Relaxed structures from a DFT study of these cases:
- interstitial Cl in Pt2Al3 (P-3m1)
- off-center Cl on Al's site in Pt2Al3 (P-3m1)
- off-center Cl on Pt's site in Pt2Al3 (P-3m1)

They can include metastable forms and reference structures, such as a clean host or a free molecule. Learned potentials proposed many of the starting structures, and made any amorphous part.

A periodic cell (Al108ClPt72), relaxed in r2SCAN:
181
Lattice="12.6334 7.2939 -5.194 0 -14.5878 -5.194 -12.6334 7.2939 -5.194" pbc="T T T"
Pt 2.064 -1.188 -14.721
Cl -0.489 2.149 -14.033
Al -4.209 -2.429 -13.759
Al -0.01 -2.422 -13.76
Al 4.192 -2.413 -13.759
Al 2.299 1.11 -13.764
Al 0.005 5.083 -13.764
Al -2.454 1.015 -13.662
Al -2.085 -1.268 -12.201
Al 2.088 -1.235 -12.218
Al -0.012 2.424 -11.926
Pt 2.102 -6.078 -11.252
Pt -4.21 -2.431 -11.259
Pt 4.201 -2.427 -11.255
Pt 2.117 1.224 -11.278
Pt 0.013 4.868 -11.278
Pt -2.107 8.498 -11.255
Pt -8.44 -2.442 -11.242
Pt 0.005 -2.437 -11.248
Pt -2.149 1.19 -11.182
Pt -4.214 4.87 -11.248
Al -4.209 -7.294 -10.379
Al -0.002 -7.289 -10.386
Al 4.202 -7.294 -10.382
Al -2.107 -3.653 -10.375
Al -6.311 -3.641 -10.407
Al 2.106 -3.65 -10.391
Al 6.308 -3.649 -10.385
Al -4.223 -0.007 -10.37
Al -0.01 -0.01 -10.379
Al 4.221 -0.004 -10.379
Al 8.44 -0.015 -10.374
Al -6.323 3.649 -10.375
Al -2.119 3.643 -10.379
Al 6.336 3.642 -10.367
Al 0.001 7.304 -10.379
Al 4.217 7.313 -10.367
Al 2.101 10.964 -10.374
Al 2.123 3.657 -10.224
Pt -4.213 -4.868 -9.531
Pt 0.003 -4.858 -9.524
Pt 4.202 -4.857 -9.524
Pt 8.434 -4.864 -9.538
Pt -8.416 -4.839 -9.511
Pt 10.531 -1.265 -9.527
Pt -10.505 -1.222 -9.511
Pt -6.297 -1.204 -9.529
Pt -2.111 -1.232 -9.509
Pt 2.102 -1.202 -9.528
Pt 6.318 -1.218 -9.529
Pt -4.228 2.435 -9.509
Pt 4.215 2.425 -9.517
Pt -2.096 6.068 -9.528
Pt 2.102 6.085 -9.517
Pt 6.313 6.076 -9.515
Pt -4.21 9.715 -9.524
Pt -0.001 9.727 -9.529
Pt 0.005 2.434 -9.436
Al -4.217 -9.722 -8.567
Al 0 -9.73 -8.551
Al 4.206 -9.728 -8.552
Al -6.309 -6.085 -8.564
Al -2.102 -6.072 -8.565
Al 2.107 -6.083 -8.559
Al 6.32 -6.077 -8.565
Al -8.314 -2.369 -8.569
Al -4.207 -2.445 -8.553
Al -0.006 -2.432 -8.554
Al 4.215 -2.428 -8.559
Al 8.425 -2.444 -8.566
Al -10.53 1.226 -8.564
Al -6.327 1.226 -8.553
Al 10.535 1.19 -8.565
Al 8.411 4.844 -8.562
Al -8.415 4.862 -8.565
Al -4.214 4.858 -8.554
Al -6.32 8.513 -8.559
Al -2.101 8.511 -8.559
Al 6.295 8.509 -8.562
Al -2.126 1.204 -8.524
Al 2.112 1.202 -8.531
Al 6.328 1.203 -8.549
Al -0.009 4.875 -8.531
Al 4.22 4.868 -8.539
Al 2.1 8.526 -8.549
Pt -10.459 -3.607 -7.734
Al -6.333 -8.511 -7.041
Al -2.123 -8.473 -7.044
Al 2.101 -8.511 -7.032
Al 6.315 -8.51 -7.033
Al -8.287 -4.871 -6.984
Al -4.208 -4.864 -7.031
Al 0.002 -4.86 -7.033
Al 4.22 -4.859 -7.032
Al 8.387 -4.819 -7.007
Al -6.288 -1.199 -7.019
Al -2.102 -1.226 -7.02
Al 2.106 -1.217 -7.025
Al 6.313 -1.22 -7.03
Al 10.502 -1.222 -7.024
Al -10.468 -1.095 -6.984
Al -8.422 2.435 -7.031
Al -4.218 2.439 -7.02
Al -0.001 2.431 -6.964
Al 4.213 2.428 -7.015
Al 8.426 2.415 -7.031
Al -6.314 6.079 -7.033
Al -2.107 6.079 -7.025
Al 2.103 6.082 -7.015
Al 6.306 6.072 -7.025
Al -4.204 9.732 -7.032
Al -0.006 9.724 -7.03
Al 4.199 9.737 -7.031
Pt -4.238 -9.719 -6.074
Pt -0.015 -9.709 -6.051
Pt -6.289 -6.093 -6.051
Pt -2.107 -6.079 -6.063
Pt 2.116 -6.078 -6.065
Pt 6.318 -6.078 -6.065
Pt -4.211 -2.435 -6.056
Pt 0.007 -2.441 -6.063
Pt 4.21 -2.433 -6.064
Pt -10.527 1.247 -6.051
Pt -6.32 1.217 -6.056
Pt 6.315 1.212 -6.058
Pt 8.41 4.838 -6.064
Pt -8.424 4.861 -6.063
Pt -4.216 4.873 -6.063
Pt 4.209 4.861 -6.055
Pt -10.522 8.489 -6.051
Pt -6.312 8.518 -6.065
Pt -2.108 8.509 -6.064
Pt 6.289 8.512 -6.064
Pt -8.39 -2.413 -6.033
Pt -2.114 1.211 -6.045
Pt 2.109 1.21 -6.043
Pt -0.003 4.869 -6.043
Al -2.132 -10.956 -5.466
Al 2.027 -10.986 -5.284
Al 0.005 -7.28 -5.258
Al -8.408 7.292 -5.258
Al 8.385 7.272 -5.281
Al 4.22 -7.292 -5.213
Al -2.104 -3.653 -5.188
Al 2.107 -3.645 -5.185
Al -4.217 -0.004 -5.194
Al -0.002 -0.005 -5.186
Al 4.215 -0.005 -5.192
Al 8.42 0.002 -5.197
Al -2.111 3.647 -5.186
Al 2.103 3.645 -5.184
Al 6.313 3.639 -5.188
Al 10.522 3.64 -5.191
Al -6.322 3.651 -5.188
Pt -4.204 -4.878 -4.332
Pt 0.003 -4.87 -4.344
Pt 4.205 -4.861 -4.337
Pt -2.111 -1.231 -4.345
Pt 2.106 -1.219 -4.336
Pt 6.322 -1.215 -4.33
Pt -8.432 2.446 -4.332
Pt -4.227 2.435 -4.345
Pt 0.001 2.432 -4.303
Pt 4.211 2.432 -4.331
Pt -6.322 6.085 -4.344
Pt -2.108 6.08 -4.336
Pt 2.106 6.078 -4.331
Pt 6.311 6.075 -4.334
Pt 10.533 6.089 -4.344
Al -0.001 -2.438 -3.373
Al -2.108 1.215 -3.392
Al 2.101 1.218 -3.357
Al -2.14 -1.264 -1.859
Al -4.27 2.426 -1.859
Al -0.01 -4.876 -1.847
Al 2.129 -1.249 -1.85
Al -0.008 2.426 -1.777
Al 4.208 2.428 -1.838
Pt -2.184 1.171 -0.951
Pt -0.008 -2.458 -0.88
Al -0.027 -0.015 -0.272

A periodic cell (Al107ClPt72), relaxed in r2SCAN:
180
Lattice="12.6334 7.2939 -5.194 0 -14.5878 -5.194 -12.6334 7.2939 -5.194" pbc="T T T"
Cl 0 0 -14.662
Al 0 -2.552 -13.739
Al -4.236 -2.446 -13.745
Al 4.236 -2.446 -13.745
Al -2.21 1.276 -13.739
Al 2.21 1.276 -13.739
Al 0 4.892 -13.745
Al -2.134 -1.232 -12.206
Al 2.134 -1.232 -12.206
Al 0 2.464 -12.206
Pt -6.315 -6.075 -11.253
Pt 6.315 -6.075 -11.253
Pt -10.456 -6.037 -11.272
Pt 10.456 -6.037 -11.272
Pt -8.419 -2.431 -11.253
Pt 0 -2.435 -11.266
Pt 8.419 -2.431 -11.253
Pt -2.109 1.218 -11.266
Pt 2.109 1.218 -11.266
Pt -2.104 8.507 -11.253
Pt 2.104 8.507 -11.253
Pt 0 12.073 -11.272
Pt -4.221 -2.437 -11.24
Pt 4.221 -2.437 -11.24
Pt 0 4.874 -11.24
Al 0 -7.297 -10.379
Al -6.309 -3.642 -10.386
Al -2.106 -3.649 -10.389
Al 2.106 -3.649 -10.389
Al 6.309 -3.642 -10.386
Al -4.213 0.001 -10.389
Al 0 0 -10.417
Al 4.213 0.001 -10.389
Al -6.32 3.649 -10.379
Al -2.107 3.649 -10.389
Al 2.107 3.649 -10.389
Al 6.32 3.649 -10.379
Al 0 7.285 -10.386
Pt -4.207 -4.866 -9.521
Pt 0 -4.858 -9.527
Pt 4.207 -4.866 -9.521
Pt -8.387 -4.842 -9.512
Pt 8.387 -4.842 -9.512
Pt -6.318 -1.21 -9.521
Pt -2.104 -1.214 -9.527
Pt 2.104 -1.214 -9.527
Pt 6.318 -1.21 -9.521
Pt -4.207 2.429 -9.527
Pt 0 2.429 -9.527
Pt 4.207 2.429 -9.527
Pt -2.111 6.076 -9.521
Pt 2.111 6.076 -9.521
Pt 0 9.685 -9.512
Al -4.206 -9.726 -8.555
Al 0 -9.734 -8.562
Al 4.206 -9.726 -8.555
Al -6.304 -6.083 -8.553
Al -2.104 -6.079 -8.554
Al 2.104 -6.079 -8.554
Al 6.304 -6.083 -8.553
Al -8.42 -2.418 -8.553
Al -4.21 -2.431 -8.555
Al 0 -2.426 -8.561
Al 4.21 -2.431 -8.555
Al 8.42 -2.418 -8.553
Al -10.526 1.22 -8.555
Al -6.316 1.217 -8.554
Al -2.101 1.213 -8.561
Al 2.101 1.213 -8.561
Al 6.316 1.217 -8.554
Al 10.526 1.22 -8.555
Al -8.43 4.867 -8.562
Al -4.212 4.862 -8.554
Al 0 4.861 -8.555
Al 4.212 4.862 -8.554
Al 8.43 4.867 -8.562
Al -6.32 8.506 -8.555
Al -2.116 8.501 -8.553
Al 2.116 8.501 -8.553
Al 6.32 8.506 -8.555
Al -6.313 -8.508 -7.027
Al -2.106 -8.505 -7.03
Al 2.106 -8.505 -7.03
Al 6.313 -8.508 -7.027
Al -4.209 -4.86 -7.026
Al 0 -4.858 -7.029
Al 4.209 -4.86 -7.026
Al -8.381 -4.839 -7.012
Al 8.381 -4.839 -7.012
Al -10.525 -1.213 -7.027
Al -6.313 -1.215 -7.026
Al -2.105 -1.215 -7.029
Al 2.105 -1.215 -7.029
Al 6.313 -1.215 -7.026
Al 10.525 -1.213 -7.027
Al -8.418 2.428 -7.03
Al -4.207 2.429 -7.029
Al 0 2.43 -7.029
Al 4.207 2.429 -7.029
Al 8.418 2.428 -7.03
Al -6.312 6.076 -7.03
Al -2.104 6.075 -7.026
Al 2.104 6.075 -7.026
Al 6.312 6.076 -7.03
Al -4.212 9.721 -7.027
Al 0 9.678 -7.012
Al 4.212 9.721 -7.027
Pt 0 -9.698 -6.088
Pt -6.309 -6.079 -6.055
Pt -2.105 -6.074 -6.059
Pt 2.105 -6.074 -6.059
Pt 6.309 -6.079 -6.055
Pt -8.42 -2.424 -6.055
Pt -4.209 -2.43 -6.059
Pt 0 -2.431 -6.063
Pt 4.209 -2.43 -6.059
Pt 8.42 -2.424 -6.055
Pt -6.312 1.214 -6.059
Pt -2.105 1.215 -6.063
Pt 2.105 1.215 -6.063
Pt 6.312 1.214 -6.059
Pt -8.398 4.849 -6.088
Pt 8.398 4.849 -6.088
Pt -4.208 4.86 -6.059
Pt 0 4.86 -6.059
Pt 4.208 4.86 -6.059
Pt -2.11 8.504 -6.055
Pt 2.11 8.504 -6.055
Al -2.115 -10.923 -5.196
Al 2.115 -10.923 -5.196
Al -4.208 -7.294 -5.194
Al 0 -7.288 -5.195
Al 4.208 -7.294 -5.194
Al -2.105 -3.645 -5.195
Al 2.105 -3.645 -5.195
Al -8.421 0.003 -5.194
Al -4.209 0 -5.195
Al 0 0 -5.199
Al 4.209 0 -5.195
Al 8.421 0.003 -5.194
Al -10.517 3.63 -5.196
Al -6.311 3.644 -5.195
Al -2.105 3.645 -5.195
Al 2.105 3.645 -5.195
Al 6.311 3.644 -5.195
Al 10.517 3.63 -5.196
Al -8.402 7.293 -5.196
Al -4.213 7.291 -5.194
Al 4.213 7.291 -5.194
Al 8.402 7.293 -5.196
Pt 0 -12.019 -4.311
Pt -2.104 -8.501 -4.332
Pt 2.104 -8.501 -4.332
Pt -4.21 -4.863 -4.331
Pt 0 -4.858 -4.327
Pt 4.21 -4.863 -4.331
Pt -6.316 -1.215 -4.331
Pt -2.103 -1.214 -4.333
Pt 2.103 -1.214 -4.333
Pt 6.316 -1.215 -4.331
Pt -8.414 2.428 -4.332
Pt -4.207 2.429 -4.327
Pt 0 2.429 -4.333
Pt 4.207 2.429 -4.327
Pt 8.414 2.428 -4.332
Pt -10.409 6.01 -4.311
Pt 10.409 6.01 -4.311
Pt -6.31 6.072 -4.332
Pt -2.106 6.077 -4.331
Pt 2.106 6.077 -4.331
Pt 6.31 6.072 -4.332
Al 0 -2.416 -3.364
Al -2.092 1.208 -3.364
Al 2.092 1.208 -3.364
Al 0 -4.874 -1.834
Al -2.083 -1.203 -1.82
Al 2.083 -1.203 -1.82
Al -4.221 2.437 -1.834
Al 0 2.405 -1.82
Al 4.221 2.437 -1.834

A periodic cell (Al107ClPt72), relaxed in r2SCAN:
180
Lattice="12.6334 7.2939 -5.194 0 -14.5878 -5.194 -12.6334 7.2939 -5.194" pbc="T T T"
Al -4.218 -2.432 -13.747
Al -0.004 -2.431 -13.742
Al 4.221 -2.435 -13.747
Al 2.19 1.123 -13.743
Al -2.109 1.186 -13.735
Cl 0.484 3.109 -12.834
Al -2.109 -1.211 -12.22
Al 2.11 -1.236 -12.215
Pt -4.217 -2.432 -11.251
Pt 4.216 -2.438 -11.25
Pt -6.313 1.217 -11.253
Pt -6.313 -6.077 -11.25
Pt -2.107 -6.071 -11.248
Pt 2.106 -6.074 -11.249
Pt 0 -2.419 -11.244
Pt 2.229 1.134 -11.219
Pt -2.166 1.185 -11.237
Pt 6.318 1.216 -11.25
Pt -4.209 4.862 -11.244
Pt 4.199 4.858 -11.249
Pt -0.021 5.059 -11.163
Al 0.009 0.064 -10.509
Al -4.211 -7.292 -10.382
Al -0.001 -7.29 -10.389
Al 4.209 -7.294 -10.383
Al 6.319 -3.651 -10.388
Al -6.32 -3.649 -10.377
Al -2.106 -3.64 -10.38
Al 2.105 -3.647 -10.378
Al -8.412 0.007 -10.385
Al -4.205 0.002 -10.39
Al 4.229 -0.019 -10.365
Al -6.315 3.648 -10.387
Al -2.078 3.626 -10.419
Al -4.219 7.296 -10.377
Al 4.219 7.296 -10.374
Al 0 14.517 -10.411
Al 2.102 3.63 -10.274
Al -0.002 7.347 -10.344
Pt -2.108 -8.507 -9.521
Pt 2.106 -8.506 -9.521
Pt -8.439 -4.86 -9.526
Pt -4.213 -4.862 -9.524
Pt -0.003 -4.862 -9.523
Pt 4.215 -4.866 -9.524
Pt 8.425 -4.86 -9.526
Pt -6.315 -1.217 -9.523
Pt -2.097 -1.221 -9.518
Pt 2.098 -1.241 -9.5
Pt 6.323 -1.223 -9.52
Pt 10.521 -1.217 -9.52
Pt -4.222 2.441 -9.516
Pt 0.003 2.441 -9.516
Pt 4.231 2.436 -9.509
Pt -2.137 6.084 -9.491
Pt 2.127 6.084 -9.5
Pt -0.002 9.742 -9.516
Al -4.213 -9.728 -8.554
Al -0.001 -9.715 -8.552
Al 4.215 -9.725 -8.555
Al -6.326 -6.076 -8.555
Al -2.107 -6.075 -8.555
Al 2.106 -6.07 -8.557
Al 6.325 -6.077 -8.556
Al -8.434 -2.44 -8.556
Al -4.204 -2.425 -8.557
Al -0.003 -2.419 -8.555
Al 4.207 -2.435 -8.553
Al 8.419 -2.44 -8.551
Al -10.526 1.232 -8.558
Al -6.312 1.215 -8.556
Al -2.104 1.213 -8.568
Al 2.096 1.201 -8.559
Al 6.324 1.213 -8.552
Al 10.526 1.222 -8.556
Al -8.419 4.862 -8.557
Al 8.42 4.861 -8.56
Al -6.317 8.508 -8.554
Al 6.319 8.51 -8.557
Al -12.625 -2.08 -8.525
Al -4.215 4.858 -8.547
Al -0.009 4.86 -8.533
Al 4.228 4.865 -8.545
Al -2.113 8.514 -8.548
Al 2.11 8.516 -8.548
Al -6.316 -8.507 -7.026
Al -2.115 -8.511 -7.027
Al 2.116 -8.498 -7.03
Al 6.321 -8.505 -7.028
Al -8.424 -4.86 -7.025
Al -4.221 -4.859 -7.03
Al 4.221 -4.861 -7.029
Al 8.442 -4.864 -7.029
Al 0.001 -4.846 -7.032
Al -10.473 -1.151 -7.006
Al -6.324 -1.221 -7.028
Al -2.104 -1.214 -7.03
Al 2.105 -1.221 -7.021
Al 6.318 -1.218 -7.024
Al 10.478 -1.178 -7.007
Al -8.412 2.43 -7.03
Al -4.208 2.432 -7.028
Al 0.003 2.433 -7.036
Al 4.209 2.43 -7.023
Al 8.415 2.431 -7.029
Al -6.311 6.076 -7.026
Al -2.111 6.084 -7.012
Al 2.107 6.081 -7.016
Al 6.317 6.078 -7.026
Al -4.212 9.73 -7.024
Al -0.001 9.732 -7.02
Al 4.212 9.726 -7.025
Pt -4.213 -9.725 -6.059
Pt 4.219 -9.718 -6.061
Pt -2.112 -6.077 -6.06
Pt 2.114 -6.072 -6.062
Pt -4.216 -2.433 -6.061
Pt -0.003 -2.434 -6.056
Pt 4.217 -2.433 -6.057
Pt -6.317 1.212 -6.06
Pt -2.102 1.217 -6.065
Pt 2.103 1.215 -6.058
Pt 6.316 1.214 -6.058
Pt 10.515 1.227 -6.051
Pt -8.414 4.856 -6.063
Pt -4.213 4.863 -6.051
Pt 4.213 4.864 -6.051
Pt 8.413 4.855 -6.062
Pt -10.491 8.488 -6.077
Pt 6.31 8.506 -6.059
Pt 0.005 -9.712 -6.046
Pt -10.514 1.234 -6.049
Pt 0 4.864 -6.045
Al 2.111 -10.939 -5.311
Al 0.001 -7.267 -5.298
Al -2.118 -10.94 -5.235
Al -4.216 -7.293 -5.195
Al -6.318 -3.645 -5.196
Al -2.108 -3.65 -5.2
Al 2.106 -3.648 -5.2
Al -4.209 0 -5.204
Al -0.001 -0.003 -5.196
Al 4.21 -0.001 -5.198
Al -10.523 3.645 -5.195
Al -6.316 3.646 -5.195
Al -2.107 3.648 -5.195
Al 2.107 3.648 -5.193
Al 6.314 3.646 -5.193
Al 10.52 3.646 -5.193
Al -8.408 7.285 -5.224
Al 8.416 7.29 -5.202
Pt -0.072 -12.311 -4.587
Pt 2.115 -8.495 -4.333
Pt -4.209 -4.861 -4.332
Pt -0.001 -4.864 -4.331
Pt 4.213 -4.858 -4.332
Pt -6.314 -1.214 -4.33
Pt -2.107 -1.225 -4.341
Pt 2.106 -1.224 -4.335
Pt 6.314 -1.213 -4.327
Pt -8.415 2.433 -4.326
Pt -4.214 2.432 -4.338
Pt -0.001 2.43 -4.344
Pt 4.212 2.431 -4.332
Pt 8.415 2.434 -4.326
Pt -10.52 6.051 -4.339
Pt -6.314 6.078 -4.328
Pt 6.317 6.079 -4.33
Pt 10.519 6.058 -4.335
Al -0.002 -2.435 -3.367
Al -2.121 1.201 -3.38
Al 2.115 1.203 -3.371
Al 0.001 2.429 -1.887
Al -0.002 -4.873 -1.835
Al -2.12 -1.227 -1.845
Al 2.11 -1.227 -1.841
Al -4.222 2.42 -1.841
Al 4.227 2.426 -1.838
Pt -0.003 -2.452 -0.875
Pt -2.152 1.184 -0.905

A periodic cell (Al108ClPt71), relaxed in r2SCAN:
180
Lattice="12.6334 7.2939 -5.194 0 -14.5878 -5.194 -12.6334 7.2939 -5.194" pbc="T T T"
Pt -2.075 -1.187 -14.719
Pt 2.075 -1.187 -14.719
Cl 0 2.431 -14.016
Al -4.195 -2.419 -13.761
Al 0 -2.427 -13.758
Al 4.195 -2.419 -13.761
Al -2.35 1.075 -13.708
Al 2.35 1.075 -13.708
Al 0 5.144 -13.708
Al -2.085 -1.254 -12.205
Al 2.085 -1.254 -12.205
Al 0 2.431 -11.865
Pt -2.107 -6.075 -11.254
Pt 2.107 -6.075 -11.254
Pt -4.21 -2.431 -11.258
Pt 4.21 -2.431 -11.258
Pt 0 -2.44 -11.249
Pt -2.121 1.206 -11.24
Pt 2.121 1.206 -11.24
Pt 0 4.881 -11.24
Al -4.211 -7.292 -10.384
Al 0 -7.285 -10.387
Al 4.211 -7.292 -10.384
Al -6.322 -3.649 -10.385
Al -2.11 -3.65 -10.375
Al 2.11 -3.65 -10.375
Al 6.322 -3.649 -10.385
Al -4.222 -0.007 -10.371
Al 0 -0.013 -10.364
Al 4.222 -0.007 -10.371
Al -6.321 3.645 -10.375
Al 6.321 3.645 -10.375
Al -2.116 3.653 -10.364
Al 2.116 3.653 -10.364
Al -4.211 7.299 -10.375
Al 0 7.307 -10.371
Al 4.211 7.299 -10.375
Pt -8.463 -4.85 -9.525
Pt -4.217 -4.86 -9.528
Pt 0 -4.857 -9.524
Pt 4.217 -4.86 -9.528
Pt 8.463 -4.85 -9.525
Pt -10.537 -1.257 -9.525
Pt 10.537 -1.257 -9.525
Pt -6.318 -1.216 -9.529
Pt -2.108 -1.216 -9.519
Pt 2.108 -1.216 -9.519
Pt 6.318 -1.216 -9.529
Pt -4.212 2.429 -9.519
Pt 4.212 2.429 -9.519
Pt -6.312 6.076 -9.524
Pt -2.105 6.08 -9.519
Pt 2.105 6.08 -9.519
Pt 6.312 6.076 -9.524
Pt 0 9.726 -9.529
Pt 0 2.431 -9.405
Al -4.218 -9.721 -8.562
Al 0 -9.725 -8.556
Al 4.218 -9.721 -8.562
Al -6.335 -6.071 -8.567
Al -2.109 -6.067 -8.562
Al 2.109 -6.067 -8.562
Al 6.335 -6.071 -8.567
Al -8.426 -2.433 -8.564
Al -4.216 -2.434 -8.556
Al 0 -2.43 -8.552
Al 4.216 -2.434 -8.556
Al 8.426 -2.433 -8.564
Al -10.531 1.196 -8.567
Al -6.321 1.213 -8.556
Al 6.321 1.213 -8.556
Al 10.531 1.196 -8.567
Al -8.414 4.854 -8.562
Al -4.21 4.862 -8.552
Al 4.21 4.862 -8.552
Al 8.414 4.854 -8.562
Al -6.306 8.507 -8.562
Al -2.106 8.515 -8.556
Al 2.106 8.515 -8.556
Al 6.306 8.507 -8.562
Al -2.118 1.208 -8.529
Al 2.118 1.208 -8.529
Al 0 4.877 -8.529
Al -6.333 -8.5 -7.041
Al -2.121 -8.474 -7.042
Al 2.121 -8.474 -7.042
Al 6.333 -8.5 -7.041
Al -4.223 -4.861 -7.032
Al 0 -4.854 -7.032
Al 4.223 -4.861 -7.032
Al -8.399 -4.825 -7.011
Al 8.399 -4.825 -7.011
Al -10.484 -1.214 -7.011
Al -6.314 -1.214 -7.031
Al -2.108 -1.221 -7.022
Al 2.108 -1.221 -7.022
Al 6.314 -1.214 -7.031
Al 10.484 -1.214 -7.011
Al -8.427 2.42 -7.032
Al -4.217 2.432 -7.022
Al 0 2.431 -6.952
Al 4.217 2.432 -7.022
Al 8.427 2.42 -7.032
Al -6.309 6.074 -7.032
Al -2.109 6.083 -7.022
Al 2.109 6.083 -7.022
Al 6.309 6.074 -7.032
Al -4.204 9.734 -7.032
Al 0 9.723 -7.031
Al 4.204 9.734 -7.032
Pt -4.233 -9.712 -6.07
Pt 0 -9.693 -6.07
Pt 4.233 -9.712 -6.07
Pt -6.318 -6.077 -6.064
Pt -2.115 -6.072 -6.063
Pt 2.115 -6.072 -6.063
Pt 6.318 -6.077 -6.064
Pt -8.414 -2.427 -6.055
Pt -4.214 -2.434 -6.06
Pt 0 -2.434 -6.058
Pt 4.214 -2.434 -6.06
Pt 8.414 -2.427 -6.055
Pt -10.528 1.214 -6.064
Pt -6.32 1.215 -6.06
Pt 6.32 1.215 -6.06
Pt 10.528 1.214 -6.064
Pt -8.422 4.851 -6.063
Pt -4.214 4.864 -6.058
Pt 4.214 4.864 -6.058
Pt 8.422 4.851 -6.063
Pt -10.5 8.494 -6.07
Pt -6.307 8.515 -6.063
Pt 6.307 8.515 -6.063
Pt 10.5 8.494 -6.07
Pt -2.115 1.21 -6.04
Pt 2.115 1.21 -6.04
Pt 0 4.873 -6.04
Al -2.117 -10.934 -5.449
Al 2.117 -10.934 -5.449
Al 0 -7.269 -5.272
Al -8.401 7.281 -5.272
Al 8.401 7.281 -5.272
Al -4.207 -7.297 -5.191
Al 4.207 -7.297 -5.191
Al -2.108 -3.648 -5.19
Al 2.108 -3.648 -5.19
Al -4.218 -0.004 -5.193
Al 0 -0.002 -5.181
Al 4.218 -0.004 -5.193
Al -6.318 3.646 -5.19
Al -2.107 3.648 -5.181
Al 2.107 3.648 -5.181
Al 6.318 3.646 -5.19
Al -10.528 3.652 -5.191
Al 10.528 3.652 -5.191
Pt -4.21 -4.869 -4.334
Pt 0 -4.868 -4.341
Pt 4.21 -4.869 -4.334
Pt -2.108 -1.223 -4.336
Pt 2.108 -1.223 -4.336
Pt -8.427 2.435 -4.334
Pt -4.219 2.433 -4.336
Pt 0 2.431 -4.302
Pt 4.219 2.433 -4.336
Pt 8.427 2.435 -4.334
Pt -6.322 6.081 -4.341
Pt -2.111 6.084 -4.336
Pt 2.111 6.084 -4.336
Pt 6.322 6.081 -4.341
Al 0 -2.44 -3.368
Al -2.105 1.216 -3.362
Al 2.105 1.216 -3.362
Al 0 -4.881 -1.847
Al -2.128 -1.246 -1.848
Al 2.128 -1.246 -1.848
Al -4.249 2.427 -1.848
Al 0 2.431 -1.783
Al 4.249 2.427 -1.848
Pt 0 -2.457 -0.876
Al 0 -0.013 -0.255
